Relaxed structures from a DFT study of BF3 adsorbed on α-cristobalite SiO2(101) with 2.4 OSiMe3 and 2.4 OH per nm²

They can include metastable forms and reference structures, such as a clean host or a free molecule. Learned potentials proposed many of the starting structures, and made any amorphous part.

A slab (BC12F3H48O64Si36), relaxed in r2SCAN+rVV10 with the first 40 atoms held:
164
Lattice="12.8567 0 0 -2.0524 12.6918 0 0 0 29" pbc="T T F"
H 7.08 2.814 5
H 3.353 5.987 5
H -0.375 9.16 5
H 8.755 12.333 5
H 1.73 0.184 5.474
H 10.859 3.357 5.474
H 7.132 6.53 5.474
H 3.405 9.703 5.474
O 5.86 1.102 6.332
O 2.133 4.275 6.332
O 11.262 7.448 6.332
O 7.535 10.621 6.332
Si 6.589 2.542 6.355
Si 2.862 5.715 6.355
Si -0.866 8.888 6.355
Si 8.264 12.061 6.355
Si 2.254 0.294 6.843
O 9.267 0.518 6.773
Si 11.383 3.467 6.843
O 5.539 3.691 6.773
Si 7.656 6.64 6.843
O 1.812 6.864 6.773
Si 3.929 9.813 6.843
O 10.941 10.037 6.773
O 0 2.816 6.898
O 9.129 5.989 6.898
O 5.402 9.162 6.898
O 1.675 12.335 6.898
Si 5.232 0.017 7.345
O 2.383 1.84 7.29
Si 1.505 3.19 7.345
O 11.512 5.013 7.29
Si 10.634 6.363 7.345
O 7.785 8.186 7.29
Si 6.907 9.536 7.345
O 4.058 11.358 7.29
O 7.806 2.577 7.414
O 4.078 5.75 7.414
O 0.351 8.923 7.414
O 9.48 12.096 7.414
Si 9.105 1.721 7.84
Si 5.377 4.892 7.847
Si 1.649 8.07 7.836
Si 10.777 11.232 7.843
O 10.413 2.67 7.866
O 6.682 5.844 7.865
O 2.956 9.017 7.864
O -0.781 12.197 7.869
O 5.271 0.635 8.838
O 10.673 7.004 8.827
O 6.965 10.167 8.834
O 1.484 3.789 8.86
O 8.918 1.122 9.325
O 5.183 4.297 9.333
O 1.433 7.482 9.316
O 10.578 10.595 9.311
O 5.889 8.245 10.225
Si 4.826 0.218 10.336
O 9.661 5.067 10.25
Si 10.26 6.568 10.325
Si 6.526 9.726 10.324
O 2.08 11.453 10.257
O 0.474 1.961 10.446
Si 1.136 3.443 10.4
O 3.654 6.934 10.626
O 7.4 3.792 10.695
Si 2.172 7.556 10.747
O -0.092 10.032 10.744
O 11.096 0.591 10.75
Si 9.582 1.172 10.792
Si 5.889 4.349 10.788
Si -1.599 10.599 10.776
O 3.748 1.282 10.891
O 9.122 7.557 10.901
O 5.41 10.748 10.887
O 0.052 4.448 11.054
Si 5.117 7.246 11.239
O 6.106 0.238 11.317
Si 12.59 0.814 11.272
O 2.46 3.507 11.311
Si 8.881 4.084 11.275
O 11.551 6.662 11.284
O 2.281 9.071 11.309
O 7.78 9.766 11.335
Si 1.384 10.421 11.296
O -1.492 12.143 11.282
O 9.679 2.679 11.366
O 5.943 5.864 11.358
O 8.706 0.251 11.767
O 5.043 3.421 11.793
O 1.307 6.668 11.765
O 10.366 9.714 11.771
Si 5.304 12.05 11.844
Si 3.668 2.573 11.861
Si -0.066 5.831 11.9
Si 9 8.853 11.877
O 5.033 7.861 12.735
O 8.874 4.686 12.777
O 1.37 11.019 12.796
O 12.588 1.234 12.908
H 8.48 5.549 12.933
H 4.677 8.746 12.86
H 0.648 11.577 13.108
H 12.333 2.115 13.212
H 0.009 8.665 13.291
O 3.39 2.113 13.368
O 8.734 8.344 13.366
O 5.11 11.584 13.365
O -0.282 5.582 13.474
F 9.761 11.797 13.695
H 7.553 1.958 13.753
H 5.832 1.607 13.937
H 11.235 8.37 13.885
B 12.651 0.074 14.138
H 4.115 5.045 14.199
H 2.405 7.024 14.203
C -0.569 8.347 14.162
F -0.942 12.404 14.181
H 1.085 3.893 14.339
C 6.806 1.517 14.42
H 6.347 9.776 14.486
H 9.674 0.113 14.67
H 5.429 3.977 14.688
Si 0.005 6.672 14.723
H 7.262 5.946 14.808
Si 5.198 12.441 14.802
Si 3.263 2.807 14.878
C 4.407 4.28 14.923
Si 8.226 8.215 14.942
H -0.408 9.101 14.937
H 5.762 8.197 15.007
C 1.491 3.283 15.148
H 9 5.824 15.115
C 1.824 6.81 15.103
F 12.216 0.766 15.217
C 6.533 8.949 15.172
H 6.796 2.123 15.329
H 0.88 2.387 15.266
C 8.103 6.399 15.343
C 6.94 12.455 15.448
H 3.002 11.577 15.51
H 2.24 5.921 15.573
H 9.65 10.096 15.67
H 1.969 7.649 15.79
H 7.305 11.489 15.793
H 4.413 4.75 15.911
C 4.007 11.576 15.935
H 3.11 0.628 15.999
C 9.445 9.09 16.043
H 1.389 3.855 16.073
H 10.857 6.087 16.069
H 10.395 8.563 16.125
H 4.315 10.535 16.059
H 4.747 1.273 16.177
C 3.692 1.539 16.163
C -0.92 6.038 16.206
H 6.431 9.327 16.192
H 9.068 0.467 16.282
H -0.658 4.999 16.413
H 7.895 6.278 16.41
H 3.961 12.033 16.926
H 9.027 9.182 17.049
H -0.67 6.629 17.091
H 3.429 1.923 17.152

A slab (BC12F3H48O64Si36), relaxed in r2SCAN+rVV10 with the first 40 atoms held:
164
Lattice="12.8567 0 0 -2.0524 12.6918 0 0 0 29" pbc="T T F"
H 7.08 2.814 5
H 3.353 5.987 5
H -0.375 9.16 5
H 8.755 12.333 5
H 1.73 0.184 5.474
H 10.859 3.357 5.474
H 7.132 6.53 5.474
H 3.405 9.703 5.474
O 5.86 1.102 6.332
O 2.133 4.275 6.332
O 11.262 7.448 6.332
O 7.535 10.621 6.332
Si 6.589 2.542 6.355
Si 2.862 5.715 6.355
Si -0.866 8.888 6.355
Si 8.264 12.061 6.355
Si 2.254 0.294 6.843
O 9.267 0.518 6.773
Si 11.383 3.467 6.843
O 5.539 3.691 6.773
Si 7.656 6.64 6.843
O 1.812 6.864 6.773
Si 3.929 9.813 6.843
O 10.941 10.037 6.773
O 0 2.816 6.898
O 9.129 5.989 6.898
O 5.402 9.162 6.898
O 1.675 12.335 6.898
Si 5.232 0.017 7.345
O 2.383 1.84 7.29
Si 1.505 3.19 7.345
O 11.512 5.013 7.29
Si 10.634 6.363 7.345
O 7.785 8.186 7.29
Si 6.907 9.536 7.345
O 4.058 11.358 7.29
O 7.806 2.577 7.414
O 4.078 5.75 7.414
O 0.351 8.923 7.414
O 9.48 12.096 7.414
Si 9.105 1.721 7.84
Si 5.377 4.892 7.847
Si 1.649 8.07 7.837
Si 10.777 11.232 7.843
O 10.412 2.671 7.866
O 6.682 5.845 7.865
O 2.956 9.018 7.864
O -0.781 12.197 7.869
O 5.269 0.638 8.836
O 10.672 7.006 8.826
O 6.96 10.167 8.835
O 1.483 3.786 8.861
O 8.921 1.122 9.324
O 5.185 4.297 9.333
O 1.437 7.48 9.317
O 10.579 10.594 9.311
O 9.665 5.068 10.248
O 5.887 8.248 10.231
Si 4.825 0.222 10.335
Si 10.26 6.57 10.324
Si 6.524 9.729 10.327
O 2.08 11.457 10.258
Si 1.138 3.446 10.403
O 0.477 1.964 10.463
O 3.656 6.933 10.636
O 7.404 3.793 10.694
Si 2.175 7.558 10.75
O -0.089 10.031 10.742
O 11.1 0.591 10.752
Si 9.587 1.174 10.791
Si 5.893 4.349 10.787
Si -1.597 10.597 10.775
O 3.748 1.286 10.892
O 9.12 7.556 10.901
O 5.411 10.75 10.896
O 0.055 4.455 11.049
Si 5.121 7.245 11.245
O 6.109 0.246 11.311
Si 12.592 0.812 11.28
O 2.464 3.515 11.31
Si 8.885 4.085 11.274
O 11.551 6.668 11.281
O 2.286 9.074 11.305
O 7.783 9.77 11.332
Si 1.387 10.422 11.295
O -1.491 12.14 11.283
O 9.684 2.681 11.364
O 5.948 5.864 11.357
O 8.709 0.255 11.765
O 5.047 3.422 11.792
O 1.306 6.676 11.77
O 10.369 9.709 11.768
Si 5.304 12.058 11.844
Si 3.67 2.578 11.86
Si -0.066 5.837 11.898
Si 9 8.853 11.874
O 5.044 7.854 12.744
O 8.878 4.689 12.775
O 1.373 11.016 12.796
O 12.585 1.217 12.92
H 8.475 5.548 12.93
H 4.683 8.737 12.873
H 0.653 11.575 13.111
H 12.353 2.102 13.231
H -0.002 8.663 13.307
O 3.391 2.12 13.369
O 8.733 8.348 13.365
O 5.107 11.611 13.37
O -0.288 5.579 13.469
H 7.535 1.997 13.713
F 9.804 11.765 13.719
H 5.823 1.63 13.942
H 11.215 8.37 13.878
B 12.682 0.055 14.151
H 4.086 5.066 14.179
H 2.374 7.049 14.25
C -0.593 8.342 14.168
F -0.904 12.407 14.177
H 1.072 3.888 14.334
C 6.809 1.556 14.402
H 6.365 9.819 14.437
H 9.681 0.234 14.603
H 5.413 4.014 14.671
H 7.165 5.985 14.726
Si -0.026 6.663 14.728
Si 5.225 12.487 14.793
Si 3.26 2.823 14.874
C 4.388 4.309 14.907
Si 8.198 8.215 14.931
H 5.736 8.285 15.035
H -0.44 9.09 14.95
C 1.482 3.28 15.142
H 8.881 5.794 15.12
C 1.785 6.807 15.137
F 12.251 0.74 15.236
C 6.535 9.017 15.155
H 6.814 2.171 15.305
H 0.881 2.378 15.259
C 7.995 6.402 15.306
C 6.985 12.525 15.387
H 2.205 5.91 15.588
H 3.051 11.629 15.567
H 9.66 10.041 15.718
H 7.391 11.557 15.68
H 1.914 7.629 15.848
H 4.392 4.784 15.892
H 3.141 0.648 16.005
H 10.803 6.02 16.005
C 4.066 11.638 15.97
H 1.372 3.849 16.069
H 10.371 8.48 16.13
C 9.433 9.029 16.06
H 4.377 10.601 16.11
H 9.123 0.504 16.247
H 4.766 1.322 16.184
C 3.707 1.569 16.166
C 11.878 6.009 16.184
H 6.463 9.442 16.158
H -0.69 4.979 16.404
H 7.728 6.281 16.36
H 4.041 12.117 16.951
H -0.783 6.61 17.076
H 9.013 9.101 17.067
H 3.434 1.953 17.153

A slab (BC12F3H48O64Si36), relaxed in r2SCAN+rVV10 with the first 40 atoms held:
164
Lattice="12.8567 0 0 -2.0524 12.6918 0 0 0 29" pbc="T T F"
H 7.08 2.814 5
H 3.353 5.987 5
H -0.375 9.16 5
H 8.755 12.333 5
H 1.73 0.184 5.474
H 10.859 3.357 5.474
H 7.132 6.53 5.474
H 3.405 9.703 5.474
O 5.86 1.102 6.332
O 2.133 4.275 6.332
O 11.262 7.448 6.332
O 7.535 10.621 6.332
Si 6.589 2.542 6.355
Si 2.862 5.715 6.355
Si -0.866 8.888 6.355
Si 8.264 12.061 6.355
Si 2.254 0.294 6.843
O 9.267 0.518 6.773
Si 11.383 3.467 6.843
O 5.539 3.691 6.773
Si 7.656 6.64 6.843
O 1.812 6.864 6.773
Si 3.929 9.813 6.843
O 10.941 10.037 6.773
O 0 2.816 6.898
O 9.129 5.989 6.898
O 5.402 9.162 6.898
O 1.675 12.335 6.898
Si 5.232 0.017 7.345
O 2.383 1.84 7.29
Si 1.505 3.19 7.345
O 11.512 5.013 7.29
Si 10.634 6.363 7.345
O 7.785 8.186 7.29
Si 6.907 9.536 7.345
O 4.058 11.358 7.29
O 7.806 2.577 7.414
O 4.078 5.75 7.414
O 0.351 8.923 7.414
O 9.48 12.096 7.414
Si 9.105 1.721 7.84
Si 5.377 4.892 7.847
Si 1.649 8.07 7.837
Si 10.777 11.232 7.843
O 10.413 2.671 7.866
O 6.682 5.845 7.865
O 2.956 9.018 7.864
O -0.781 12.197 7.869
O 5.269 0.638 8.836
O 10.671 7.007 8.825
O 6.96 10.168 8.835
O 1.483 3.786 8.861
O 8.922 1.122 9.325
O 5.184 4.297 9.333
O 1.437 7.48 9.318
O 10.579 10.593 9.311
O 9.665 5.069 10.248
O 5.886 8.249 10.231
Si 4.824 0.224 10.336
Si 10.259 6.572 10.323
Si 6.523 9.73 10.327
O 2.078 11.459 10.259
Si 1.138 3.448 10.403
O 0.478 1.965 10.467
O 3.655 6.934 10.637
O 7.403 3.794 10.694
O -0.09 10.031 10.744
O 11.1 0.593 10.753
Si 9.587 1.176 10.791
Si 5.892 4.35 10.787
Si 2.174 7.559 10.751
Si -1.598 10.597 10.775
O 3.748 1.289 10.891
O 9.119 7.557 10.9
O 5.41 10.752 10.896
O 0.055 4.458 11.047
Si 5.12 7.247 11.245
O 6.108 0.248 11.311
Si 12.593 0.812 11.282
O 2.465 3.518 11.31
Si 8.885 4.087 11.273
O 11.551 6.67 11.281
O 2.286 9.075 11.305
O 7.781 9.771 11.332
Si 1.386 10.423 11.296
O -1.491 12.14 11.283
O 9.683 2.683 11.363
O 5.948 5.865 11.357
O 8.709 0.256 11.766
O 5.047 3.424 11.794
O 1.305 6.678 11.772
O 10.367 9.71 11.769
Si 5.303 12.06 11.844
Si 3.67 2.58 11.86
Si -0.067 5.838 11.897
Si 8.998 8.854 11.875
O 5.045 7.855 12.744
O 8.879 4.691 12.774
O 1.371 11.016 12.798
O 12.585 1.216 12.922
H 8.475 5.55 12.93
H 4.687 8.739 12.873
H 0.648 11.571 13.114
H 12.367 2.104 13.234
H -0.005 8.664 13.319
O 3.388 2.122 13.368
O 8.73 8.348 13.364
O 5.105 11.612 13.37
O -0.291 5.578 13.468
H 7.528 1.996 13.714
F 9.792 11.767 13.716
H 5.815 1.629 13.942
H 11.208 8.367 13.878
B 12.676 0.052 14.152
H 4.079 5.066 14.184
C -0.601 8.339 14.174
F -0.912 12.397 14.179
H 1.065 3.884 14.332
H 2.363 7.053 14.265
C 6.8 1.555 14.402
H 6.362 9.824 14.431
H 9.674 0.239 14.616
H 5.406 4.015 14.678
H 7.143 5.99 14.701
Si -0.037 6.658 14.731
Si 5.217 12.487 14.794
Si 3.253 2.821 14.875
C 4.38 4.308 14.912
Si 8.188 8.212 14.928
H 5.726 8.294 15.036
H -0.454 9.083 14.96
C 1.475 3.276 15.14
H 8.851 5.783 15.121
C 1.772 6.803 15.149
F 12.247 0.737 15.237
C 6.529 9.023 15.151
H 6.806 2.17 15.306
H 0.875 2.374 15.258
C 7.968 6.398 15.294
C 6.974 12.527 15.397
H 2.194 5.904 15.595
H 3.041 11.625 15.558
H 9.653 10.027 15.732
H 7.381 11.56 15.688
H 4.381 4.782 15.897
H 1.897 7.621 15.866
H 3.132 0.645 16.004
H 10.786 6.003 15.989
C 4.054 11.634 15.965
H 1.363 3.846 16.066
H 10.359 8.46 16.135
C 9.423 9.012 16.066
H 4.366 10.597 16.105
H 4.757 1.318 16.185
C 3.698 1.566 16.166
C 11.859 5.997 16.179
H 6.461 9.451 16.154
H 9.106 0.504 16.258
H 7.683 6.278 16.344
H -0.706 4.968 16.399
H 4.024 12.112 16.946
H -0.814 6.597 17.074
H 8.999 9.078 17.072
H 3.424 1.949 17.153

A slab (BC12F3H48O64Si36), relaxed in r2SCAN+rVV10 with the first 40 atoms held:
164
Lattice="12.8567 0 0 -2.0524 12.6918 0 0 0 29" pbc="T T F"
H 7.08 2.814 5
H 3.353 5.987 5
H -0.375 9.16 5
H 8.755 12.333 5
H 1.73 0.184 5.474
H 10.859 3.357 5.474
H 7.132 6.53 5.474
H 3.405 9.703 5.474
O 5.86 1.102 6.332
O 2.133 4.275 6.332
O 11.262 7.448 6.332
O 7.535 10.621 6.332
Si 6.589 2.542 6.355
Si 2.862 5.715 6.355
Si -0.866 8.888 6.355
Si 8.264 12.061 6.355
Si 2.254 0.294 6.843
O 9.267 0.518 6.773
Si 11.383 3.467 6.843
O 5.539 3.691 6.773
Si 7.656 6.64 6.843
O 1.812 6.864 6.773
Si 3.929 9.813 6.843
O 10.941 10.037 6.773
O 0 2.816 6.898
O 9.129 5.989 6.898
O 5.402 9.162 6.898
O 1.675 12.335 6.898
Si 5.232 0.017 7.345
O 2.383 1.84 7.29
Si 1.505 3.19 7.345
O 11.512 5.013 7.29
Si 10.634 6.363 7.345
O 7.785 8.186 7.29
Si 6.907 9.536 7.345
O 4.058 11.358 7.29
O 7.806 2.577 7.414
O 4.078 5.75 7.414
O 0.351 8.923 7.414
O 9.48 12.096 7.414
Si 9.105 1.725 7.83
Si 5.376 4.891 7.848
Si 1.646 8.063 7.839
O 10.412 2.671 7.864
O 6.68 5.847 7.865
O 2.951 9.019 7.87
Si 10.778 11.235 7.856
O -0.77 12.186 7.865
O 5.278 0.635 8.837
O 1.582 3.806 8.839
O 10.68 7.009 8.828
O 6.875 10.146 8.852
O 8.882 1.131 9.302
O 5.186 4.287 9.332
O 1.413 7.458 9.314
O 10.601 10.646 9.353
O 0.545 1.853 10.227
O 9.557 5.093 10.17
Si 4.868 0.211 10.333
Si 1.153 3.346 10.326
Si 10.239 6.553 10.315
O 5.825 8.267 10.343
O 2.156 11.415 10.273
Si 6.483 9.742 10.374
O 11.124 0.611 10.607
Si 9.63 1.199 10.726
O 3.614 6.888 10.668
O 7.365 3.756 10.76
Si 5.858 4.329 10.802
Si 2.112 7.453 10.766
O -0.109 10.138 10.829
Si -1.637 10.69 10.848
O 3.738 1.206 10.906
O 0.015 4.345 10.881
O 9.157 7.584 10.918
O 5.421 10.769 11.039
Si 8.873 4.088 11.24
Si 1.417 10.371 11.238
O 6.135 0.271 11.316
Si 12.573 0.914 11.257
O 9.723 2.715 11.286
O 2.402 3.407 11.348
O 11.519 6.534 11.292
Si 5.063 7.218 11.317
O 2.189 8.977 11.337
O 7.805 9.796 11.291
O 5.92 5.844 11.37
O -1.562 12.198 11.425
O 8.772 0.292 11.723
O 4.986 3.394 11.782
Si -0.102 5.646 11.838
O 1.246 6.544 11.764
O 10.356 9.755 11.831
Si 3.64 2.506 11.874
Si 8.992 8.877 11.882
Si 5.355 12.143 11.903
O 12.483 1.58 12.728
O 8.953 4.717 12.732
H 12.154 2.479 12.821
O 4.956 7.744 12.835
O 1.525 10.999 12.802
H 8.359 5.438 12.961
H 1.287 11.923 12.977
H 4.385 8.485 13.084
O -0.311 5.146 13.347
O 3.421 1.97 13.373
H 7.74 2.387 13.449
O 8.65 8.406 13.368
H -0.571 8.086 13.501
O 5.195 11.952 13.483
F 3.39 9.845 13.825
H 10.65 7.585 13.916
H 6.12 1.998 14.025
H 3.406 5.016 13.973
H 6.614 6.158 13.954
H 10.067 1 14.12
H 6.109 9.758 14.075
B 2.133 10.249 14.178
C 7.178 1.988 14.296
C -1.189 7.655 14.29
F 1.287 9.226 14.414
H 0.8 3.309 14.524
H 4.96 4.337 14.468
H 8.008 11.987 14.546
Si 7.768 0.268 14.716
C 3.903 4.409 14.736
C 9.635 0.268 14.804
Si -0.538 5.994 14.778
C 7.211 6.398 14.836
Si 7.864 8.144 14.808
Si 3.176 2.699 14.866
H 8.002 5.657 14.968
H 1.815 6.687 15.035
C 6.518 9.398 15.016
H 0.967 1.649 15.09
H 7.323 2.682 15.13
H -1.174 8.362 15.12
F 2.085 11.27 15.069
C 1.352 2.664 15.207
H 10.194 4.822 15.196
H 5.687 8.992 15.598
H 6.91 10.259 15.558
H 3.834 4.953 15.68
C 1.072 6.211 15.677
H 6.539 6.294 15.693
H 9.973 0.519 15.814
C 11.118 4.966 15.76
H 11.54 3.978 15.961
H 5.12 1.747 16.097
H 1.484 5.277 16.055
H 3.72 0.677 16.188
C 4.035 1.721 16.187
H 1.144 2.987 16.23
C 9.045 8.356 16.231
H 9.578 9.308 16.173
H 3.907 12.18 16.215
H 9.781 7.557 16.307
C 4.977 12.359 16.312
H 0.909 6.879 16.527
H 10.872 5.423 16.721
H 5.44 11.433 16.653
H 7.18 0.419 17.091
H 3.773 2.147 17.16
H 8.462 8.362 17.157

A slab (C12H48O64Si36), relaxed in r2SCAN+rVV10 with the first 40 atoms held:
160
Lattice="12.8567 0 0 -2.0524 12.6918 0 0 0 29" pbc="T T F"
H 7.08 2.814 5
H 3.353 5.987 5
H -0.375 9.16 5
H 8.755 12.333 5
H 1.73 0.184 5.474
H 10.859 3.357 5.474
H 7.132 6.53 5.474
H 3.405 9.703 5.474
O 5.86 1.102 6.332
O 2.133 4.275 6.332
O 11.262 7.448 6.332
O 7.535 10.621 6.332
Si 6.589 2.542 6.355
Si 2.862 5.715 6.355
Si -0.866 8.888 6.355
Si 8.264 12.061 6.355
Si 2.254 0.294 6.843
O 9.267 0.518 6.773
Si 11.383 3.467 6.843
O 5.539 3.691 6.773
Si 7.656 6.64 6.843
O 1.812 6.864 6.773
Si 3.929 9.813 6.843
O 10.941 10.037 6.773
O 0 2.816 6.898
O 9.129 5.989 6.898
O 5.402 9.162 6.898
O 1.675 12.335 6.898
Si 5.232 0.017 7.345
O 2.383 1.84 7.29
Si 1.505 3.19 7.345
O 11.512 5.013 7.29
Si 10.634 6.363 7.345
O 7.785 8.186 7.29
Si 6.907 9.536 7.345
O 4.058 11.358 7.29
O 7.806 2.577 7.414
O 4.078 5.75 7.414
O 0.351 8.923 7.414
O 9.48 12.096 7.414
Si 9.104 1.722 7.835
Si 5.377 4.891 7.847
Si 1.649 8.069 7.839
O 10.411 2.671 7.866
O 6.681 5.844 7.866
O 2.957 9.016 7.865
Si 10.778 11.235 7.854
O -0.774 12.19 7.865
O 5.281 0.634 8.836
O 10.677 7 8.828
O 6.938 10.15 8.847
O 1.52 3.802 8.85
O 8.879 1.123 9.31
O 5.18 4.294 9.334
O 1.428 7.486 9.323
O 10.587 10.64 9.344
O 9.599 5.072 10.217
O 2.112 11.41 10.235
Si 4.834 0.188 10.32
O 0.477 1.891 10.298
Si 10.243 6.554 10.316
O 5.868 8.228 10.259
Si 6.504 9.712 10.34
Si 1.115 3.374 10.358
O 11.089 0.573 10.657
O 7.369 3.765 10.739
O 3.628 6.934 10.674
Si 9.594 1.163 10.752
Si 5.858 4.325 10.801
Si 2.133 7.528 10.772
O -0.115 10.096 10.794
Si -1.623 10.671 10.829
O 3.727 1.223 10.876
O 9.134 7.574 10.89
O 5.395 10.729 10.933
O 0.016 4.384 10.984
O 6.101 0.233 11.316
Si 12.545 0.884 11.293
O 9.685 2.675 11.328
O 2.405 3.431 11.327
Si 8.87 4.068 11.26
O 11.523 6.599 11.292
Si 5.099 7.228 11.273
O 7.762 9.757 11.347
Si 1.386 10.425 11.302
O 5.91 5.836 11.386
O 2.208 9.033 11.37
O -1.554 12.185 11.402
O 8.716 0.249 11.739
Si 3.632 2.513 11.846
O 4.991 3.388 11.783
O 1.272 6.601 11.76
O 10.338 9.755 11.81
Si 5.31 12.064 11.847
Si -0.091 5.74 11.865
Si 8.996 8.855 11.874
O 12.447 1.487 12.795
O 8.914 4.676 12.762
O 5.044 7.834 12.778
O 1.431 11.063 12.794
H 12.068 2.364 12.911
H 8.466 5.511 12.928
H 4.66 8.707 12.905
H 1.082 11.951 12.923
O 3.387 1.99 13.346
O -0.308 5.411 13.424
O 8.732 8.329 13.363
H 0.022 8.499 13.431
O 5.137 11.683 13.398
H 7.646 2.126 13.642
H 11.188 8.215 13.845
H 5.96 1.714 13.963
H 3.889 4.949 14.185
C -0.649 8.149 14.221
H 9.882 0.34 14.289
H 6.401 9.87 14.332
C 6.971 1.671 14.372
H 0.934 3.627 14.395
H 6.88 6.04 14.413
H 2.27 6.813 14.51
H 5.252 3.965 14.713
Si -0.162 6.432 14.743
Si 5.441 12.615 14.753
Si 3.178 2.658 14.859
C 4.209 4.21 14.923
Si 8.1 8.133 14.883
H 0.83 1.99 15.043
C 1.363 2.939 15.125
H 8.481 5.639 15.073
C 7.651 6.343 15.13
H 5.673 8.491 15.147
H -0.549 8.85 15.053
C 6.552 9.136 15.122
C 7.265 12.636 15.137
H 7.004 2.296 15.269
C 1.603 6.519 15.324
H 7.67 11.654 15.381
H 1.964 5.58 15.738
H 10.566 5.655 15.741
H 3.394 11.751 15.814
H 4.167 4.687 15.905
H 9.675 9.73 15.918
H 3.303 0.447 15.958
H 9.505 0.602 15.99
H 4.836 1.307 16.129
C 3.755 1.428 16.126
H 1.179 3.344 16.124
C 11.609 5.691 16.059
H 7.203 6.237 16.123
H 1.683 7.282 16.104
H 10.262 8.081 16.134
C 9.367 8.7 16.122
H 6.607 9.671 16.072
C 4.437 11.849 16.119
H 11.927 4.666 16.265
H 4.805 10.852 16.36
H 11.661 6.253 16.994
H 4.467 12.45 17.031
H 3.452 1.76 17.123
H 8.929 8.677 17.124
